Relaxed structures from a DFT study of Ta(CH3)Cl2 adsorbed on Al-terminated Al3Ta(110)

They can include metastable forms and reference structures, such as a clean host or a free molecule. Learned potentials proposed many of the starting structures, and made any amorphous part.

A slab (Al66CCl2H3Ta19), relaxed in rev-vdW-DF2 with the first 48 atoms held:
91
Lattice="10.8783 0 0 -2.7196 12.8247 0 0 0 25" pbc="T T F"
Al 1.36 2.138 6
Al 4.079 2.138 6
Al 6.799 2.138 6
Al 9.518 2.138 6
Al -1.36 6.412 6
Al 1.36 6.412 6
Al 4.079 6.412 6
Al 6.799 6.412 6
Al -1.36 10.687 6
Al 1.36 10.687 6
Al 4.079 10.687 6
Al 6.799 10.687 6
Al 0 0 7.36
Ta 2.72 0 7.36
Al 5.439 0 7.36
Ta 8.159 0 7.36
Ta 0 4.275 7.36
Al 2.72 4.275 7.36
Ta 5.439 4.275 7.36
Al 8.159 4.275 7.36
Al 0 8.55 7.36
Ta 2.72 8.55 7.36
Al 5.439 8.55 7.36
Ta 8.159 8.55 7.36
Al 1.36 2.138 8.72
Al 4.079 2.138 8.72
Al 6.799 2.138 8.72
Al 9.518 2.138 8.72
Al -1.36 6.412 8.72
Al 1.36 6.412 8.72
Al 4.079 6.412 8.72
Al 6.799 6.412 8.72
Al -1.36 10.687 8.72
Al 1.36 10.687 8.72
Al 4.079 10.687 8.72
Al 6.799 10.687 8.72
Ta 0 0 10.079
Al 2.72 0 10.079
Ta 5.439 0 10.079
Al 8.159 0 10.079
Al 0 4.275 10.079
Ta 2.72 4.275 10.079
Al 5.439 4.275 10.079
Ta 8.159 4.275 10.079
Ta 0 8.55 10.079
Al 2.72 8.55 10.079
Ta 5.439 8.55 10.079
Al 8.159 8.55 10.079
Al 1.357 2.142 11.436
Al 4.084 2.142 11.397
Al 6.799 2.138 11.39
Al 9.518 2.145 11.395
Al -1.358 6.415 11.416
Al 1.362 6.409 11.42
Al 4.08 6.405 11.414
Al 6.801 6.411 11.414
Al -1.362 10.686 11.42
Al 4.076 10.679 11.405
Al 6.799 10.682 11.396
Al 1.358 10.687 11.465
Ta 2.708 0.021 12.783
Ta -0.002 4.264 12.802
Ta 5.444 4.255 12.785
Ta 2.731 8.544 12.776
Ta 8.163 8.572 12.79
Ta 5.435 12.821 12.781
Al 10.861 0.005 12.957
Al 8.159 4.293 12.996
Al 5.442 8.523 12.987
Al 0.012 8.551 12.997
Al 2.72 12.795 12.982
Al 2.718 4.258 13.051
Al 6.827 2.14 14.012
Al 9.496 2.148 14.019
Al 4.101 10.66 14.049
Al 6.774 10.667 14.017
Al 4.125 2.172 14.062
Al -1.358 6.409 14.059
Al 1.373 6.408 14.065
Al 4.085 6.405 14.055
Al 6.806 6.412 14.055
Al 1.338 2.141 14.18
Al -1.36 10.649 14.156
Al 1.424 10.57 14.258
Ta 0.095 12.649 15.398
H -1.456 9.995 16.325
C -1.341 11.096 16.322
Cl 4.589 1.083 16.415
Cl 1.156 1.418 16.492
H -2.275 11.53 16.708
H -0.54 11.247 17.093

A slab (Al66CCl2H3Ta19), relaxed in rev-vdW-DF2 with the first 48 atoms held:
91
Lattice="10.8783 0 0 -2.7196 12.8247 0 0 0 25" pbc="T T F"
Al 1.36 2.138 6
Al 4.079 2.138 6
Al 6.799 2.138 6
Al 9.518 2.138 6
Al -1.36 6.412 6
Al 1.36 6.412 6
Al 4.079 6.412 6
Al 6.799 6.412 6
Al -1.36 10.687 6
Al 1.36 10.687 6
Al 4.079 10.687 6
Al 6.799 10.687 6
Al 0 0 7.36
Ta 2.72 0 7.36
Al 5.439 0 7.36
Ta 8.159 0 7.36
Ta 0 4.275 7.36
Al 2.72 4.275 7.36
Ta 5.439 4.275 7.36
Al 8.159 4.275 7.36
Al 0 8.55 7.36
Ta 2.72 8.55 7.36
Al 5.439 8.55 7.36
Ta 8.159 8.55 7.36
Al 1.36 2.138 8.72
Al 4.079 2.138 8.72
Al 6.799 2.138 8.72
Al 9.518 2.138 8.72
Al -1.36 6.412 8.72
Al 1.36 6.412 8.72
Al 4.079 6.412 8.72
Al 6.799 6.412 8.72
Al -1.36 10.687 8.72
Al 1.36 10.687 8.72
Al 4.079 10.687 8.72
Al 6.799 10.687 8.72
Ta 0 0 10.079
Al 2.72 0 10.079
Ta 5.439 0 10.079
Al 8.159 0 10.079
Al 0 4.275 10.079
Ta 2.72 4.275 10.079
Al 5.439 4.275 10.079
Ta 8.159 4.275 10.079
Ta 0 8.55 10.079
Al 2.72 8.55 10.079
Ta 5.439 8.55 10.079
Al 8.159 8.55 10.079
Al 1.361 2.134 11.401
Al 4.08 2.134 11.43
Al 6.795 2.136 11.434
Al 9.516 2.138 11.399
Al 1.361 6.416 11.402
Al 4.08 6.416 11.429
Al 6.796 6.413 11.434
Al 9.517 6.412 11.398
Al -1.356 10.689 11.413
Al 1.363 10.692 11.415
Al 4.082 10.684 11.415
Al 6.803 10.685 11.411
Ta 2.725 0.022 12.793
Ta -0.01 4.276 12.787
Ta 5.441 4.276 12.776
Ta 2.723 8.535 12.795
Ta 8.172 8.552 12.773
Ta 5.449 12.817 12.775
Al 5.445 0.005 13.001
Al 2.713 4.277 12.978
Al 8.159 4.273 13.004
Al 5.445 8.541 13
Al 0.005 8.573 12.992
Al -2.714 12.805 12.991
Al 1.343 2.127 14.027
Al 9.536 2.115 14.036
Al -1.343 6.434 14.037
Al 1.343 6.425 14.027
Al 6.839 2.048 14.132
Al 6.841 6.497 14.127
Al -1.344 10.698 14.054
Al 1.373 10.686 14.06
Al 4.091 10.683 14.058
Al 6.812 10.682 14.053
Al 4.084 2.115 14.178
Al 4.082 6.437 14.178
Ta 5.746 4.274 15.44
H 8.614 4.271 16.153
Cl 4.105 2.667 16.518
C 7.589 4.272 16.549
Cl 4.122 5.904 16.517
H 7.468 3.375 17.196
H 7.471 5.171 17.192

A slab (Al66CCl2H3Ta19), relaxed in rev-vdW-DF2 with the first 48 atoms held:
91
Lattice="10.8783 0 0 -2.7196 12.8247 0 0 0 25" pbc="T T F"
Al 1.36 2.138 6
Al 4.079 2.138 6
Al 6.799 2.138 6
Al 9.518 2.138 6
Al -1.36 6.412 6
Al 1.36 6.412 6
Al 4.079 6.412 6
Al 6.799 6.412 6
Al -1.36 10.687 6
Al 1.36 10.687 6
Al 4.079 10.687 6
Al 6.799 10.687 6
Al 0 0 7.36
Ta 2.72 0 7.36
Al 5.439 0 7.36
Ta 8.159 0 7.36
Ta 0 4.275 7.36
Al 2.72 4.275 7.36
Ta 5.439 4.275 7.36
Al 8.159 4.275 7.36
Al 0 8.55 7.36
Ta 2.72 8.55 7.36
Al 5.439 8.55 7.36
Ta 8.159 8.55 7.36
Al 1.36 2.138 8.72
Al 4.079 2.138 8.72
Al 6.799 2.138 8.72
Al 9.518 2.138 8.72
Al -1.36 6.412 8.72
Al 1.36 6.412 8.72
Al 4.079 6.412 8.72
Al 6.799 6.412 8.72
Al -1.36 10.687 8.72
Al 1.36 10.687 8.72
Al 4.079 10.687 8.72
Al 6.799 10.687 8.72
Ta 0 0 10.079
Al 2.72 0 10.079
Ta 5.439 0 10.079
Al 8.159 0 10.079
Al 0 4.275 10.079
Ta 2.72 4.275 10.079
Al 5.439 4.275 10.079
Ta 8.159 4.275 10.079
Ta 0 8.55 10.079
Al 2.72 8.55 10.079
Ta 5.439 8.55 10.079
Al 8.159 8.55 10.079
Al 1.361 2.134 11.401
Al 4.08 2.134 11.43
Al 6.795 2.136 11.433
Al 9.517 2.138 11.399
Al 1.361 6.416 11.401
Al 4.08 6.416 11.428
Al 6.795 6.413 11.434
Al 9.517 6.412 11.398
Al -1.356 10.689 11.413
Al 1.363 10.692 11.415
Al 4.082 10.684 11.415
Al 6.803 10.685 11.411
Ta 2.725 0.021 12.792
Ta -0.009 4.276 12.787
Ta 5.442 4.275 12.776
Ta 2.723 8.535 12.795
Ta 8.172 8.553 12.773
Ta 5.449 12.817 12.775
Al 5.445 0.004 13
Al 2.713 4.276 12.979
Al 8.159 4.274 13.005
Al 5.445 8.541 13
Al 0.005 8.572 12.992
Al -2.714 12.806 12.991
Al 1.344 2.127 14.026
Al 9.537 2.115 14.036
Al -1.342 6.434 14.037
Al 1.344 6.425 14.027
Al 6.839 2.049 14.129
Al 6.842 6.497 14.129
Al -1.345 10.698 14.054
Al 1.373 10.686 14.061
Al 4.09 10.683 14.058
Al 6.812 10.682 14.053
Al 4.084 2.114 14.178
Al 4.082 6.436 14.177
Ta 5.745 4.274 15.44
H 8.611 4.251 16.155
Cl 4.108 2.663 16.517
Cl 4.12 5.902 16.516
C 7.587 4.253 16.551
H 7.463 3.354 17.193
H 7.471 5.15 17.2

A slab (Al66CCl2H3Ta19), relaxed in rev-vdW-DF2 with the first 48 atoms held:
91
Lattice="10.8783 0 0 -2.7196 12.8247 0 0 0 25" pbc="T T F"
Al 1.36 2.138 6
Al 4.079 2.138 6
Al 6.799 2.138 6
Al 9.518 2.138 6
Al -1.36 6.412 6
Al 1.36 6.412 6
Al 4.079 6.412 6
Al 6.799 6.412 6
Al -1.36 10.687 6
Al 1.36 10.687 6
Al 4.079 10.687 6
Al 6.799 10.687 6
Al 0 0 7.36
Ta 2.72 0 7.36
Al 5.439 0 7.36
Ta 8.159 0 7.36
Ta 0 4.275 7.36
Al 2.72 4.275 7.36
Ta 5.439 4.275 7.36
Al 8.159 4.275 7.36
Al 0 8.55 7.36
Ta 2.72 8.55 7.36
Al 5.439 8.55 7.36
Ta 8.159 8.55 7.36
Al 1.36 2.138 8.72
Al 4.079 2.138 8.72
Al 6.799 2.138 8.72
Al 9.518 2.138 8.72
Al -1.36 6.412 8.72
Al 1.36 6.412 8.72
Al 4.079 6.412 8.72
Al 6.799 6.412 8.72
Al -1.36 10.687 8.72
Al 1.36 10.687 8.72
Al 4.079 10.687 8.72
Al 6.799 10.687 8.72
Ta 0 0 10.079
Al 2.72 0 10.079
Ta 5.439 0 10.079
Al 8.159 0 10.079
Al 0 4.275 10.079
Ta 2.72 4.275 10.079
Al 5.439 4.275 10.079
Ta 8.159 4.275 10.079
Ta 0 8.55 10.079
Al 2.72 8.55 10.079
Ta 5.439 8.55 10.079
Al 8.159 8.55 10.079
Al 1.356 2.136 11.434
Al 4.077 2.138 11.399
Al 6.8 2.134 11.4
Al 9.519 2.134 11.43
Al -1.359 6.416 11.428
Al 1.356 6.413 11.435
Al 4.077 6.412 11.398
Al 6.8 6.416 11.401
Al -1.357 10.684 11.414
Al 1.364 10.685 11.412
Al 4.083 10.689 11.413
Al 6.802 10.692 11.415
Ta 8.165 0.022 12.793
Ta 0.003 4.275 12.775
Ta 5.43 4.276 12.787
Ta 8.162 8.535 12.795
Ta 2.732 8.553 12.773
Ta 0.01 12.816 12.775
Al 0.006 0.004 13.001
Al 2.721 4.274 13.004
Al 8.153 4.277 12.978
Al 0.006 8.541 13.001
Al 5.444 8.573 12.992
Al 2.725 12.805 12.991
Al 4.098 2.115 14.036
Al 6.783 2.127 14.026
Al 4.097 6.434 14.037
Al 6.782 6.425 14.027
Al 1.401 2.047 14.13
Al 1.402 6.497 14.13
Al -1.349 10.683 14.058
Al 1.373 10.681 14.054
Al 4.095 10.698 14.054
Al 6.812 10.685 14.06
Al 9.524 2.115 14.178
Al -1.357 6.438 14.178
Ta 0.306 4.273 15.44
H 3.173 4.262 16.154
Cl 9.544 2.665 16.516
C 2.148 4.257 16.55
Cl 9.559 5.904 16.515
H 2.03 3.355 17.188
H 2.026 5.15 17.201

A slab (Al66CCl2H3Ta19), relaxed in rev-vdW-DF2 with the first 48 atoms held:
91
Lattice="10.8783 0 0 -2.7196 12.8247 0 0 0 25" pbc="T T F"
Al 1.36 2.138 6
Al 4.079 2.138 6
Al 6.799 2.138 6
Al 9.518 2.138 6
Al -1.36 6.412 6
Al 1.36 6.412 6
Al 4.079 6.412 6
Al 6.799 6.412 6
Al -1.36 10.687 6
Al 1.36 10.687 6
Al 4.079 10.687 6
Al 6.799 10.687 6
Al 0 0 7.36
Ta 2.72 0 7.36
Al 5.439 0 7.36
Ta 8.159 0 7.36
Ta 0 4.275 7.36
Al 2.72 4.275 7.36
Ta 5.439 4.275 7.36
Al 8.159 4.275 7.36
Al 0 8.55 7.36
Ta 2.72 8.55 7.36
Al 5.439 8.55 7.36
Ta 8.159 8.55 7.36
Al 1.36 2.138 8.72
Al 4.079 2.138 8.72
Al 6.799 2.138 8.72
Al 9.518 2.138 8.72
Al -1.36 6.412 8.72
Al 1.36 6.412 8.72
Al 4.079 6.412 8.72
Al 6.799 6.412 8.72
Al -1.36 10.687 8.72
Al 1.36 10.687 8.72
Al 4.079 10.687 8.72
Al 6.799 10.687 8.72
Ta 0 0 10.079
Al 2.72 0 10.079
Ta 5.439 0 10.079
Al 8.159 0 10.079
Al 0 4.275 10.079
Ta 2.72 4.275 10.079
Al 5.439 4.275 10.079
Ta 8.159 4.275 10.079
Ta 0 8.55 10.079
Al 2.72 8.55 10.079
Ta 5.439 8.55 10.079
Al 8.159 8.55 10.079
Al 1.357 2.138 11.418
Al 6.796 2.146 11.405
Al 9.52 2.142 11.397
Al -1.358 6.419 11.418
Al 1.36 6.411 11.417
Al 4.083 6.41 11.414
Al 6.802 6.417 11.415
Al -1.362 10.684 11.437
Al 1.364 10.682 11.394
Al 4.079 10.687 11.391
Al 6.798 10.68 11.395
Al 4.078 2.138 11.466
Ta 8.152 0.005 12.781
Ta 0.007 4.254 12.793
Ta 5.451 4.278 12.774
Ta 2.721 8.559 12.793
Ta 8.16 8.57 12.794
Ta -0.008 12.804 12.783
Al 5.44 0.028 12.982
Al 2.731 4.273 12.999
Al 8.163 4.301 12.986
Al 5.443 8.537 12.994
Al 8.142 12.821 12.956
Al -0.004 8.561 13.053
Al 6.817 2.164 14.049
Al 9.492 2.156 14.017
Al 4.109 10.684 14.013
Al 6.778 10.68 14.02
Al -1.348 6.411 14.062
Al 1.36 6.412 14.06
Al 4.089 6.416 14.057
Al 6.808 6.422 14.052
Al 1.404 10.647 14.057
Al 1.361 2.171 14.155
Al -1.383 10.684 14.181
Al 4.142 2.253 14.255
Ta 2.818 0.169 15.399
C 1.379 1.718 16.321
H 1.247 2.818 16.317
Cl 1.882 11.752 16.417
Cl -1.555 11.397 16.496
H 0.451 1.273 16.71
H 2.184 1.587 17.091
